Relaxed surfaces of Zr2TiO6 (P321)

Miller indices refer to the conventional cell with roughly a = 8.8 Å, c = 4.8 Å. A slab's termination, or an adsorbate's site, needn't be the most stable one. Unless it was free, the lattice is the bulk crystal's, which may come from another functional.

A (11-21) slab (72 O, 12 Ti and 24 Zr atoms), relaxed in r2SCAN with the first 44 atoms held:
108
Lattice="9.9792 0 0 -1.5245 9.862 0 0 0 27.7001" pbc="T T F"
Ti 7.291 0.744 11.491
Ti -0.36 7.34 11.517
O 2.697 2.095 11.701
O -0.754 5.433 11.758
O 5.212 8.756 11.816
Zr 7.473 4.387 11.918
Zr 3.194 8.055 11.918
O 1.415 6.907 12.222
O 8.981 0.228 12.344
Zr 0.884 1.031 12.293
O 5.401 3.808 12.291
Zr 4.586 1.946 12.449
Zr 1.223 4.83 12.449
Zr 6.896 8.044 12.846
O 6.431 6.06 12.858
O 2.584 9.734 12.918
O 0.352 2.991 12.963
Ti 4.62 5.389 13.121
O 6.522 1.295 13.21
O -1.059 7.729 13.304
O 2.938 4.478 13.492
O 3.968 7.121 13.733
O 7.857 3.908 13.967
O 1.65 0.532 14.124
O 0.284 5.251 14.37
O 3.965 2.045 14.452
O 6.286 8.774 14.649
Ti -0.379 3.439 14.725
Ti 3.474 0.172 14.75
O 5.007 4.789 14.934
O 9.047 1.588 15.05
O 1.556 8.127 14.991
Zr 7.028 0.888 15.151
Zr -0.196 7.081 15.151
Zr 3.194 3.725 15.526
O 7.711 6.502 15.525
O 3.725 9.602 15.455
O 1.312 2.922 15.577
Zr 6.896 4.641 15.683
Zr 3.533 7.524 15.683
Zr 0.752 0.877 16.08
O -1.238 8.755 16.091
O 6.418 2.567 16.151
O 2.662 5.686 16.197
O 1.62 8.336 7.63
O 5.563 4.88 7.752
O 3.936 9.833 7.872
O 7.717 6.555 8.057
O 1.59 3.413 8.202
O 6.967 2.639 8.364
Ti 7.225 4.839 8.404
Ti 3.289 8.191 8.373
O -1.397 9.337 8.433
O 2.806 6.094 8.464
O 9.083 4.15 8.697
Zr 5.233 1.682 8.829
Zr 0.953 5.264 8.835
O 3.052 1.075 8.943
O 5.082 7.453 8.892
Zr 7.072 8.141 9.096
Zr 0.484 9.115 9.07
Zr 8.835 2.13 9.23
Zr 4.493 5.418 9.393
O 4.093 3.357 9.526
O 7.896 0.334 9.712
Ti 2.286 2.622 9.667
O 0.185 7.034 9.682
O 2.638 8.56 10.032
O 6.599 5.055 10.123
O 0.586 1.781 10.233
O 1.64 4.472 10.496
O 5.551 1.223 10.747
O 7.741 7.672 10.911
O 7.997 2.578 11.038
O 0.052 9.201 11.191
O 4.013 6.094 11.371
Ti 6.999 8.086 16.354
O 2.775 0.561 16.546
O 8.853 3.988 16.463
O 5.257 7.149 16.716
O 6.291 9.802 16.997
O 0.207 6.684 17.152
O 3.846 3.062 17.381
O 2.711 7.989 17.641
O 6.264 4.742 17.713
O 0.171 1.57 17.858
Ti 2.006 6.183 18.113
Ti 5.851 2.904 18.227
O 1.399 4.365 18.16
O 7.339 7.514 18.157
Zr 2.1 9.847 18.258
O 5.466 0.872 18.499
Zr 9.364 3.665 18.501
Zr 5.411 6.529 18.604
O 7.595 2.418 18.825
Zr -0.664 7.201 18.832
Zr 7.448 0.202 18.936
O 3.628 5.584 18.948
O 0.109 9.185 18.902
Zr 2.946 3.41 19.159
O 8.756 5.313 19.334
Ti 0.751 0.998 19.513
O 2.811 1.408 19.516
O 5.176 8.28 19.507
O 1.154 6.753 19.579
O 4.928 3.36 19.696
O 9.167 0.232 20.038
O 0.709 2.778 20.015

A (10-10) slab (36 O, 6 Ti and 12 Zr atoms), relaxed in r2SCAN:
54
Lattice="4.8013 0 0 0 8.7482 0 0 0 29.5117" pbc="T T F"
O 1.774 1.506 7.536
O 1.23 7.478 7.505
O 1.266 4.453 7.612
Zr 0.233 5.974 8.323
Ti 2.211 8.737 8.402
Zr 2.277 3.081 8.673
O 3.456 7.304 9.102
O 3.554 1.4 9.305
O 3.753 4.453 9.305
O 1.296 8.628 10.017
O 1.075 5.751 10.112
O 1.074 2.902 10.253
Zr 4.721 1.15 10.893
Zr 2.503 6.993 10.937
Ti 4.723 4.327 10.978
O 3.727 2.897 11.692
O 3.72 5.695 11.887
O 3.48 8.592 11.859
O 1.304 1.385 12.647
O 1.041 4.487 12.591
O 1.307 7.305 12.674
Zr 2.353 3.079 13.225
Ti 2.324 0.007 13.488
Zr 0.031 6.001 13.773
O 3.474 1.46 14.183
O 3.513 4.397 14.398
O 3.48 7.403 14.414
O 1.288 0.023 15.113
O 1.321 3.029 15.098
O 1.327 5.834 15.329
Zr 4.77 1.626 15.738
Ti 2.477 4.381 16.024
Zr 2.448 7.453 16.286
O 3.495 2.931 16.837
O 3.761 0.113 16.921
O 3.498 5.759 16.865
O 1.081 1.321 17.624
O 1.321 4.218 17.652
O 1.074 7.271 17.82
Ti 0.078 8.701 18.534
Zr 2.299 2.619 18.575
Zr 0.08 5.524 18.618
O 3.727 7.276 19.258
O 3.727 1.377 19.4
O 3.505 4.254 19.495
O 1.048 0.079 20.207
O 1.247 5.774 20.207
O 1.345 2.93 20.41
Zr 2.524 7.455 20.839
Ti 2.59 4.363 21.109
Zr 4.569 1.6 21.189
O 3.535 0.079 21.899
O 3.571 3.104 22.006
O 3.027 5.88 21.976

A (21-30) slab (72 O, 12 Ti and 24 Zr atoms), relaxed in r2SCAN with the first 42 atoms held:
108
Lattice="4.8013 0 0 0 23.1457 0 0 0 26.2788" pbc="T T F"
O 3.731 0.033 10.977
O 3.506 7.653 11.115
Zr 0 17.148 11.146
Zr 2.401 9.436 11.166
O 3.506 15.446 11.195
O 1.322 5.938 11.34
O 1.322 13.935 11.399
O 1.296 21.432 11.426
Zr 0 12.38 11.547
Zr 2.401 4.07 11.651
Ti 2.382 19.839 11.769
O 3.731 2.604 12.136
O 3.731 10.589 12.193
O 3.479 18.278 12.225
O 1.071 1.261 12.395
O 1.071 8.747 12.548
Zr 2.401 22.865 12.489
Zr 0 6.845 12.612
O 1.322 16.499 12.567
Ti 2.419 14.879 12.723
O 3.479 21.015 12.892
O 3.506 13.273 12.996
O 3.479 5.345 13.052
O 1.071 11.484 13.227
O 1.296 19.339 13.32
O 1.296 3.866 13.424
Ti 0 9.92 13.678
O 3.731 8.299 13.84
Zr 0 2.268 14.01
O 3.506 15.919 13.978
Zr 2.401 17.702 14.029
O 3.506 0.567 14.059
O 1.322 14.205 14.203
O 1.296 6.553 14.289
O 1.322 22.201 14.262
Zr 0 20.646 14.411
Zr 2.401 12.337 14.515
Ti 2.382 4.96 14.632
O 3.731 10.87 15
O 3.479 3.399 15.089
O 3.731 18.855 15.057
O 1.071 9.527 15.258
O 1.223 17.774 7.454
O 1.258 2.616 7.63
O 1.049 10.254 7.713
O 3.604 15.218 7.995
Ti 0.001 16.573 8.19
O 3.584 22.743 8.197
O 3.568 7.279 8.31
O 1.485 13.077 8.433
O 1.078 20.665 8.406
Zr 2.404 1.167 8.49
O 1.311 5.598 8.537
Zr 4.728 8.853 8.664
Zr 0.283 3.972 8.771
Ti 1.964 11.403 8.797
Zr 2.094 19.02 8.769
O 3.809 17.704 9.203
O 3.34 10.079 9.339
O 3.75 2.311 9.354
Zr 2.556 14.423 9.54
Ti 2.506 6.53 9.629
O 1.019 16.008 9.573
Zr 4.692 21.725 9.573
O 1.082 0.429 9.731
O 1.353 8.166 9.786
O 3.513 4.923 10.042
O 3.53 12.697 10.015
O 3.369 20.25 10.087
O 1.156 3.112 10.352
O 1.118 10.958 10.387
O 1.283 18.696 10.55
Ti 4.76 1.579 10.874
Zr 2.358 8.011 15.247
Zr 0.03 15.176 15.416
Ti 2.362 0.077 15.525
O 1.208 1.584 15.503
O 1.276 16.969 15.602
O 3.473 6.181 15.711
O 3.615 21.661 15.843
O 3.509 13.658 15.902
O 1.285 4.52 16.251
O 1.062 19.867 16.266
O 1.441 12.053 16.392
O 3.442 1.182 16.743
O 3.829 16.588 16.657
Ti 0.064 18.312 16.816
O 3.418 8.9 16.866
Zr 0.121 10.575 16.97
O 1.147 14.645 17.033
O 1.434 22.433 17.029
Zr 2.307 2.942 17.062
O 1.339 7.223 17.115
Zr 4.521 5.772 17.326
Zr 2.727 20.756 17.397
Ti 2.687 13.217 17.509
Zr 2.212 16.189 17.691
Zr 0.026 0.358 17.884
O 3.665 4.086 17.923
O 3.564 19.062 17.854
O 3.713 11.788 17.978
Ti 2.38 8.226 18.194
O 1.053 17.7 18.22
O 1.161 1.922 18.375
O 1.184 9.638 18.404
O 3.043 14.58 18.642
O 3.713 22.038 18.644
O 3.615 6.932 18.719

A (21-31) slab (90 O, 15 Ti and 30 Zr atoms), relaxed in r2SCAN with the first 52 atoms held:
135
Lattice="9.9792 0 0 0.7855 12.9663 0 0 0 28.222" pbc="T T F"
O 4.972 11.302 11.736
O 3.622 8.471 11.825
O 10.121 4.356 11.926
Zr 9.338 6.395 11.92
O 7.558 12.873 11.877
O 5.39 3.815 12.419
O 1.163 9.721 12.398
O 4.118 0.875 12.535
O 7.559 5.358 12.501
O 8.728 8.27 12.469
O 2.497 12.44 12.479
Zr 3.638 2.842 12.835
Zr 3.062 6.616 12.822
O 8.841 0.568 13.196
Zr 7.367 3.404 13.239
O 1.566 2.374 13.341
O 2.596 4.697 13.327
O 5.085 6.424 13.344
Ti 4.241 12.174 13.33
O 8.586 10.756 13.413
O 6.27 9.21 13.473
Ti 0.786 4.113 13.75
O 10.113 5.942 13.911
Zr 0.752 0.611 13.958
Zr 7.814 12.652 14.035
O 3.688 10.463 14.106
O 6.496 1.751 14.195
Ti 8.094 9.017 14.169
O 9.083 3.323 14.337
O 5.932 11.887 14.284
O 2.452 7.772 14.386
Zr 1.669 9.811 14.379
O 2.687 0.171 14.857
O 4.022 2.889 14.938
O 7.7 7.231 14.878
O 1.059 11.685 14.929
O 6.428 4.291 14.994
O 9.869 8.774 14.96
Zr 5.948 6.258 15.294
Zr 5.372 10.031 15.281
O 1.172 3.984 15.655
Zr 9.677 6.819 15.698
Ti 5.766 2.624 15.789
O 3.876 5.79 15.8
O 4.906 8.113 15.787
O 7.395 9.84 15.803
O 0.131 1.206 15.872
O 8.58 12.626 15.933
Ti 3.096 7.528 16.209
Zr 3.062 4.027 16.417
O 2.444 9.358 16.37
Zr 9.338 3.101 16.494
O 2.43 9.396 7.215
O 7.78 5.73 7.597
O 10.181 7.135 7.634
O 6.378 8.585 7.976
O 8.888 10.023 8.092
O 4.569 6.668 8.24
Zr 4.026 8.693 8.191
Zr 0.703 8.938 8.172
O 3.789 3.913 8.52
Ti 9.393 5.685 8.474
O 1.623 2.258 8.715
Ti 7.201 10.126 8.743
Zr 6.584 6.66 8.849
O 6.507 11.802 8.942
O 8.872 3.706 9.062
O 1.14 5.037 9.215
Zr 3.104 5.59 9.297
O 2.486 7.805 9.275
Ti 3.294 2.349 9.356
O 7.745 1.005 9.509
O 4.824 9.673 9.635
Zr 7.039 2.892 9.663
O 5.203 1.859 9.814
O 3.103 0.284 9.863
O 8.64 6.473 9.928
O 6.263 4.857 9.95
O 2.229 10.462 9.956
Zr 0.541 3.166 10.172
O 10.169 8.869 10.163
Zr 2.17 12.404 10.535
Zr 5.869 12.85 10.539
O 7.405 9.836 10.579
O 0.274 1.217 10.82
O 10.006 11.863 10.781
O 2.692 3.118 10.905
O 6.145 7.324 10.853
Ti 1.997 8.852 10.915
Ti 8.403 0.579 11.149
O 3.917 5.746 11.084
O 7.842 2.589 11.439
Zr 5.481 9.26 11.526
Zr 9.224 10.128 11.515
Ti 5.811 5.633 11.701
O 1.378 7.022 11.673
O 5.212 0.986 16.568
O 8.912 5.211 16.744
O 7.437 2.431 16.76
O 1.427 6.745 16.812
O 4.766 11.191 16.807
Ti 10.308 12.545 16.778
Zr 3.171 0.312 16.933
O 4.993 3.696 17.275
O 6.423 6.331 17.396
O 8.875 7.803 17.512
O 2.221 12.209 17.52
O 2.649 2.192 17.576
O 10.021 10.676 17.641
Zr 8.159 9.808 17.651
Zr 6.809 0.615 17.952
O 3.516 7.45 18.107
O 8.82 0.425 18.188
Zr 2.079 10.213 18.153
O 10.151 3.059 18.345
O 2.491 4.724 18.418
Ti 8.155 6.249 18.426
O 6.266 9.268 18.421
O 7.303 11.552 18.428
Ti 5.306 11.067 18.579
O 4.918 12.819 18.725
Zr 1.653 6.764 18.792
Zr 5.476 7.307 18.865
Zr 5.61 3.771 19.175
O 1.318 8.607 19.22
O 3.776 10.298 19.24
Ti 2.364 3.096 19.298
O 7.617 4.479 19.303
O 6.48 1.936 19.356
O 9.912 5.779 19.441
O 7.366 7.183 19.676
O 5.047 5.659 19.817
Zr 9.468 3.882 19.905
O 3.936 2.994 20.042
O 1.189 3.303 20.737

A (01-11) slab (54 O, 9 Ti and 18 Zr atoms), relaxed in r2SCAN with the first 31 atoms held:
81
Lattice="8.7482 0 0 -4.3741 8.9695 0 0 0 27.0734" pbc="T T F"
O 7.27 2.565 11.224
O 1.331 2.351 11.36
Zr 1.627 0.19 11.462
O 4.221 2.512 11.555
Zr 2.558 3.855 11.982
O 4.221 5.198 12.408
Zr 1.627 7.521 12.501
O 1.331 5.359 12.603
O -1.478 5.145 12.739
O 5.853 0.573 12.785
O 3.048 0.349 12.927
O 0.036 0.374 12.88
Zr 7.469 1.984 13.167
Ti 4.374 1.732 13.349
O 2.945 2.976 13.847
O 5.767 3.028 13.814
O 0.147 3.197 13.973
Ti 0 5.14 14.009
Zr 5.494 5.14 14.009
O 0.147 7.083 14.045
O -2.981 7.253 14.205
O 2.945 7.305 14.172
Ti 4.374 8.548 14.669
Zr -1.279 8.296 14.851
O 4.41 0.937 15.139
O 7.422 0.962 15.092
O 1.479 0.738 15.234
O -1.478 5.136 15.28
O 1.331 4.921 15.416
Zr 1.627 2.76 15.518
O 4.221 5.083 15.611
O 3.539 0.006 7.56
O 1.206 3.202 8.326
O 1.678 7.202 8.342
Zr 2.53 1.483 8.457
O 4.003 2.683 8.605
O 7.229 2.515 8.707
Zr 1.228 5.202 8.844
O -0.615 6.329 8.811
O 4.304 6.846 8.865
Ti -0.013 8.128 8.964
Zr 3.125 8.419 9.244
O 5.713 0.466 9.546
O 0.451 0.729 9.507
Ti -0.151 2.603 9.825
Zr 5.515 2.577 9.91
O 3.057 0.327 9.987
O 5.767 4.721 10.096
O 2.778 4.945 10.134
O 0.129 4.434 10.308
Ti 4.416 5.975 10.446
Zr -1.283 5.848 10.844
O 0.16 7.303 11.031
O 3.109 7.59 11.03
O -2.874 7.162 11.097
Zr 2.565 6.426 16.031
O 4.234 7.765 16.476
Zr 6.025 1.004 16.646
O -1.448 7.814 16.804
O 1.447 7.949 16.832
O 0.069 2.949 16.894
O 5.812 3.133 16.932
O 2.999 2.778 17.041
Zr -1.429 4.538 17.219
Ti 4.345 4.259 17.557
O 0.067 5.883 17.701
O 2.782 5.402 17.897
O 5.693 5.616 17.937
Zr -3.021 7.743 17.921
O 4.592 0.641 18.314
O 7.3 1.127 18.289
O 1.284 0.8 18.392
Ti 0.041 7.701 18.477
Ti -0.067 2.168 18.582
Zr 3.077 1.887 18.84
O -0.715 3.889 19.106
Zr 1.174 5.019 19.135
O 4.242 3.462 19.177
O -1.541 7.765 19.352
O 1.556 3.018 19.681
O 1.052 6.865 19.802

A (21-30) slab (72 O, 12 Ti and 24 Zr atoms), relaxed in r2SCAN with the first 42 atoms held:
108
Lattice="4.8013 0 0 0 23.1457 0 0 0 26.9384" pbc="T T F"
O 1.296 18.746 11.22
Ti 0 1.653 11.474
O 3.731 0.033 11.636
O 3.506 7.653 11.774
Zr 2.401 9.436 11.825
Zr 0 17.148 11.806
O 3.506 15.446 11.855
O 1.322 5.938 11.999
O 1.322 13.935 12.058
O 1.296 21.432 12.085
Zr 0 12.38 12.207
Zr 2.401 4.07 12.311
Ti 2.382 19.839 12.428
O 3.731 2.604 12.796
O 3.731 10.589 12.853
O 3.479 18.278 12.885
O 1.071 1.261 13.054
Zr 2.401 22.865 13.148
O 1.071 8.747 13.207
O 1.322 16.499 13.227
Zr 0 6.845 13.272
Ti 2.419 14.879 13.383
O 3.479 21.015 13.552
O 3.479 5.345 13.711
O 3.506 13.273 13.656
O 1.071 11.484 13.887
O 1.296 19.339 13.979
O 1.296 3.866 14.083
Ti 0 9.92 14.337
O 3.731 8.299 14.5
O 3.506 15.919 14.638
O 3.506 0.567 14.718
Zr 0 2.268 14.669
Zr 2.401 17.702 14.689
O 1.296 6.553 14.949
O 1.322 14.205 14.863
O 1.322 22.201 14.922
Zr 0 20.646 15.07
Zr 2.401 12.337 15.174
Ti 2.382 4.96 15.292
O 3.731 10.87 15.659
O 3.731 18.855 15.716
O 1.796 0.025 7.326
O 3.181 19.957 7.78
Ti 2.457 21.611 8
O 1.185 17.724 8.108
O 1.164 2.858 8.257
O 1.01 10.237 8.364
O 3.602 15.18 8.646
Zr 2.202 1.298 8.866
Ti 0.006 16.515 8.858
O 3.529 7.266 8.971
O 1.482 13.065 9.089
O 1.207 20.848 9.146
O 3.558 22.574 9.052
O 1.239 5.687 9.214
Zr 4.691 8.828 9.317
Zr 2.263 18.922 9.267
Ti 1.932 11.379 9.439
Zr 0.157 4.094 9.461
O 3.725 2.264 9.925
O 3.789 17.632 9.892
O 3.32 10.077 9.977
Zr 2.557 14.396 10.205
O 1.027 15.987 10.242
O 1.089 0.511 10.324
Ti 2.441 6.566 10.316
O 1.328 8.187 10.458
Zr 4.743 21.685 10.535
O 3.45 4.935 10.71
O 3.537 12.693 10.682
O 3.425 20.228 10.822
O 1.077 3.202 11.022
O 1.115 10.966 11.046
O 3.509 3.403 15.783
O 1.1 9.562 15.912
Zr 0.026 15.177 16.068
Ti 2.362 0.083 16.175
O 1.238 1.575 16.165
O 3.457 6.157 16.337
Zr 2.382 8.022 16.257
O 1.274 16.966 16.265
O 3.63 21.659 16.494
O 3.519 13.636 16.563
O 1.302 4.362 16.855
O 1.069 19.866 16.941
O 1.457 12.021 17.054
O 3.83 16.578 17.322
O 3.5 1.173 17.424
Zr 4.667 10.566 17.409
Ti 0.074 18.304 17.479
Zr 0.012 5.66 17.635
O 3.618 8.901 17.568
O 1.149 14.634 17.68
O 1.469 22.431 17.699
Zr 2.466 2.933 17.783
O 1.244 7.154 17.78
Zr 2.758 20.747 18.045
Ti 2.66 13.206 18.159
Zr 2.211 16.177 18.352
O 3.569 19.05 18.519
Zr 0.085 0.352 18.568
O 3.652 4.271 18.625
O 3.699 11.782 18.654
O 1.054 17.689 18.885
O 1.226 1.942 19.041
O 3.017 14.565 19.309
O 3.757 22.035 19.3

A (10-11) slab (54 O, 9 Ti and 18 Zr atoms), relaxed in r2SCAN with the first 32 atoms held:
81
Lattice="8.7482 0 0 4.3741 8.9695 0 0 0 27.2347" pbc="T T F"
O 2.981 1.845 11.555
O 5.803 1.793 11.588
Zr 6.19 3.855 11.59
O 2.981 5.866 11.624
O 5.803 5.918 11.591
O 8.602 5.937 11.845
Zr 7.121 7.521 12.109
Zr 1.279 1.984 12.775
Ti 4.374 1.712 12.926
O 8.713 8.724 12.88
O 5.7 8.777 12.878
O 4.527 3.667 12.986
O 11.643 8.553 13.02
O 10.226 3.989 13.079
O 7.417 3.775 13.215
Zr 3.254 5.14 13.617
Ti 8.748 5.14 13.617
O 7.417 6.505 14.02
O 2.895 1.728 14.215
O 10.226 6.291 14.155
O 4.527 6.613 14.249
Ti 4.374 8.568 14.309
O 5.7 1.503 14.357
O 8.713 1.557 14.354
Zr 10.027 8.296 14.459
Zr 7.121 2.76 15.126
O 8.602 4.343 15.39
O 2.981 4.415 15.611
O 5.803 4.363 15.644
Zr 6.19 6.425 15.645
O 5.803 8.488 15.646
O 11.729 8.436 15.679
O 8.179 3.507 7.687
O 7.227 8.298 7.701
Zr 7.267 5.133 8.427
O 1.653 1.614 8.734
O 5.612 6.353 8.665
O 8.725 6.33 8.798
Zr 5.532 8.571 8.837
O 4.434 1.258 8.882
O 8.011 0.856 8.962
Ti 8.535 8.45 8.957
O 11.664 5.996 9.053
Ti 8.758 2.554 9.171
Zr 3.219 2.612 9.734
O 10.224 3.808 9.893
O 7.48 3.982 10.012
O 4.637 4.04 10.051
Ti 4.313 6.002 10.145
O 10.106 8.053 10.184
O 7.144 8.379 10.22
Zr 10.108 5.83 10.353
O 4.426 7.916 10.447
Zr 7.236 0.24 11.011
O 8.668 1.813 11.246
O 8.669 8.516 15.969
Zr 2.775 1.139 16.189
O 7.371 2.055 17.033
O 4.343 2.301 16.997
Ti 4.258 4.279 17.048
Zr 10.008 4.409 16.992
O 4.563 6.28 17.075
O 1.377 2.297 17.158
O 7.433 6.268 17.291
O 10.209 6.515 17.318
Zr 11.959 7.686 17.493
Ti 8.814 7.749 17.856
O 2.994 0.104 18.032
O 2.915 4.403 18.186
Zr 5.945 1.954 18.323
O 10.285 8.837 18.341
O 5.717 4.028 18.481
O 4.52 8.916 18.467
O 8.779 4.061 18.674
Ti 8.961 2.043 18.868
Zr 7.106 5.392 19.046
O 8.207 7.212 19.519
Zr 6.217 8.498 19.534
O 7.37 2.022 19.734
O 5.746 6.605 19.924
O 1.399 1.441 20.093

A (12-31) slab (90 O, 15 Ti and 30 Zr atoms), relaxed in r2SCAN with the first 50 atoms held:
135
Lattice="9.9792 0 0 -0.7855 12.9663 0 0 0 28.2809" pbc="T T F"
O 8.321 4.149 11.818
O 4.973 8.598 11.867
O 2.036 0.105 12.023
Zr 8.757 6.122 12.083
Ti 2.67 1.954 12.194
O -0.284 8.069 12.368
O 6.357 12.523 12.419
O 3.369 3.764 12.455
O 4.495 1.355 12.597
Ti 5.359 6.832 12.594
O 0.754 5.475 12.733
O 7.318 9.921 12.672
Zr 5.393 3.33 12.802
Zr 9.096 2.404 12.879
Ti 8.048 11.71 12.994
Zr 4.475 12.529 13.223
O 3.548 6.617 13.282
O 9.602 0.497 13.423
O 6.003 5.18 13.403
O 2.269 9.308 13.534
O -0.187 10.987 13.516
O 7.077 2.352 13.585
O 2.179 1.788 14.082
Zr 0.196 8.977 14.138
O 4.731 10.554 14.118
Zr 0.773 12.75 14.125
O 8.564 6.042 14.171
O 6.011 7.565 14.278
O 2.663 12.014 14.327
O 9.705 3.52 14.483
Zr 6.447 9.538 14.543
Ti 0.36 5.369 14.653
O 7.385 11.484 14.827
O 4.833 2.973 14.878
O 1.059 7.18 14.915
O 5.793 0.37 15.131
O 2.185 4.771 15.056
Ti 3.049 10.247 15.053
O 8.423 8.891 15.193
Zr 6.786 5.82 15.338
Zr 3.083 6.746 15.262
Ti 6.523 2.159 15.453
Zr 2.951 2.979 15.683
O 1.238 10.032 15.741
O 7.292 3.913 15.882
O 3.693 8.595 15.862
O 8.267 1.436 15.975
O 4.767 5.768 16.044
O -0.042 12.724 15.994
O -0.131 5.204 16.542
O 1.349 5.297 7.335
O 2.862 2.901 8.055
Ti 2.91 4.778 8.172
O 3.813 6.509 8.213
O 4.872 4.361 8.498
O 6.925 2.442 8.607
O 0.891 8.013 8.67
Zr -0.074 5.434 8.755
Zr 2.808 8.033 8.944
O 9.645 3.492 9.1
O 7.733 5.214 9.11
Zr 4.917 2.444 9.178
O 5.937 7.96 9.179
O 0.778 0.549 9.252
O 2.313 12.088 9.27
Zr 1.375 2.359 9.499
Zr 5.816 6.036 9.461
O 3.624 9.744 9.502
O 5.653 0.337 9.634
O 1.975 4.845 9.788
Ti 3.934 11.627 9.763
Ti 7.777 3.295 9.917
O 6.018 10.97 9.947
O 8.572 9.115 9.987
O 3.259 2.003 10.359
O -0.146 6.5 10.389
Ti 0.143 8.473 10.494
Zr 0.616 12.038 10.489
Zr 6.788 12.837 10.473
O 5.908 3.326 10.734
Zr 6.668 9.168 10.657
O 1.162 10.02 10.849
O 8.307 1.727 10.869
O 2.403 7.619 10.881
O 4.56 5.876 11.034
O 8.54 11.917 11.001
O 6.951 6.949 11.402
O 0.963 2.564 11.543
O 3.669 11.401 11.572
Zr 2.538 5.528 11.834
Zr 3.118 9.401 11.798
O 1.123 2.491 16.641
Zr 9.236 3.071 16.617
O 6.267 9.47 16.593
Zr 7.989 12.318 16.65
O 3.206 1.066 16.736
O 3.685 11.035 16.664
O 7.493 6.83 16.956
Zr 4.939 0.062 17.198
O 5.864 2.015 17.252
O 2.459 6.49 17.265
Ti 7.993 8.849 17.335
O 3.349 3.817 17.528
O 8.77 10.6 17.476
Ti 1.55 0.684 17.734
O -0.062 8.268 17.714
Zr 0.978 10.118 17.735
O 6.227 12.352 17.662
Zr 0.557 6.338 18.037
Zr 4.495 9.317 17.959
O 9.588 0.611 18.075
Ti 4.094 5.745 18.056
O 5.824 4.914 18.197
O 1.219 12.014 18.326
O 4.987 7.376 18.507
O 2.566 9.272 18.501
O 8.593 3.155 18.554
Zr 6.961 6.452 18.944
O 7.404 8.467 18.942
Zr 6.108 3.04 19.136
O 4.212 12.907 19.127
O 1.563 1.687 19.292
O 0.872 4.637 19.255
Zr 2.651 3.451 19.35
O 8.958 6.207 19.362
O 5.311 10.446 19.367
Ti 5.893 12.166 19.491
O 3.39 5.365 19.627
Zr 9.05 1.193 19.94
O 7.095 1.444 19.862
O 4.415 2.838 20.031
Ti 9.048 4.264 19.982
O 7.211 4.621 20.237
O 7.566 12.333 20.343
O 9.447 2.888 21.06

A (11-20) slab (54 O, 9 Ti and 18 Zr atoms), relaxed in r2SCAN with the first 36 atoms held:
81
Lattice="4.8013 0 0 0 15.1524 0 0 0 28.1844" pbc="T T F"
Zr 0 4.758 11.64
Zr 0 10.394 11.64
O 3.479 3.202 11.788
O 1.322 11.95 11.788
O 1.296 1.68 11.874
O 1.071 6.638 11.936
O 3.731 8.514 11.936
O 3.506 13.473 11.874
Zr 0 0 12.148
O 3.731 5.954 13.121
O 1.071 9.198 13.121
O 1.296 4.155 13.232
O 3.506 10.998 13.232
Ti 2.382 2.525 13.267
Ti 0 7.576 13.267
Ti 2.419 12.627 13.267
O 3.479 0.906 13.421
O 1.322 14.246 13.421
Zr 2.401 5.361 14.546
Zr 2.401 9.791 14.546
O 3.479 3.468 14.593
O 1.322 11.685 14.593
O 1.296 1.742 14.696
O 1.071 6.892 14.745
O 3.731 8.26 14.745
O 3.506 13.411 14.696
Zr 2.401 0 15.084
Zr 0 2.818 16.014
Zr 0 12.334 16.014
O 1.322 4.374 16.163
O 3.506 5.896 16.248
O 1.296 9.256 16.248
O 3.479 10.779 16.163
O 3.731 0.938 16.31
O 1.071 14.214 16.31
Zr 0 7.576 16.522
O 3.675 6.067 7.51
O 1.126 9.086 7.51
Zr 0 7.576 8.197
O 1.189 1.315 8.669
O 3.612 13.838 8.669
O 3.333 3.472 8.77
Ti 2.774 5.146 8.823
Ti 2.027 10.007 8.823
O 1.468 11.68 8.77
Ti 0 0 9.144
O 1.428 6.582 9.098
O 3.373 8.571 9.098
Zr 2.232 2.316 10.063
Zr 2.569 12.836 10.063
O 1.285 4.167 10.196
O 3.677 5.97 10.248
O 1.124 9.182 10.248
O 3.516 10.986 10.196
O 3.777 0.838 10.381
O 1.024 14.314 10.381
Zr 2.401 7.576 10.763
O 1.059 1.713 17.624
O 3.605 3.537 17.608
Ti 2.354 5.121 17.585
Ti 2.447 10.032 17.585
O 1.197 11.615 17.608
O 3.743 13.439 17.624
Ti 0 0 17.819
O 1.26 6.641 17.837
O 3.542 8.511 17.837
Zr 2.678 2.281 18.882
O 1.434 4.074 18.918
O 3.367 11.079 18.918
Zr 2.124 12.871 18.882
O 3.492 5.976 19.02
O 1.309 9.176 19.02
O 3.632 0.622 19.095
O 1.17 14.531 19.095
Zr 2.401 7.576 19.724
Zr 0.02 4.876 19.994
Zr 4.781 10.277 19.994
O 3.672 3.344 20.413
O 1.13 11.808 20.413
O 1.178 6.383 20.759
O 3.623 8.769 20.759
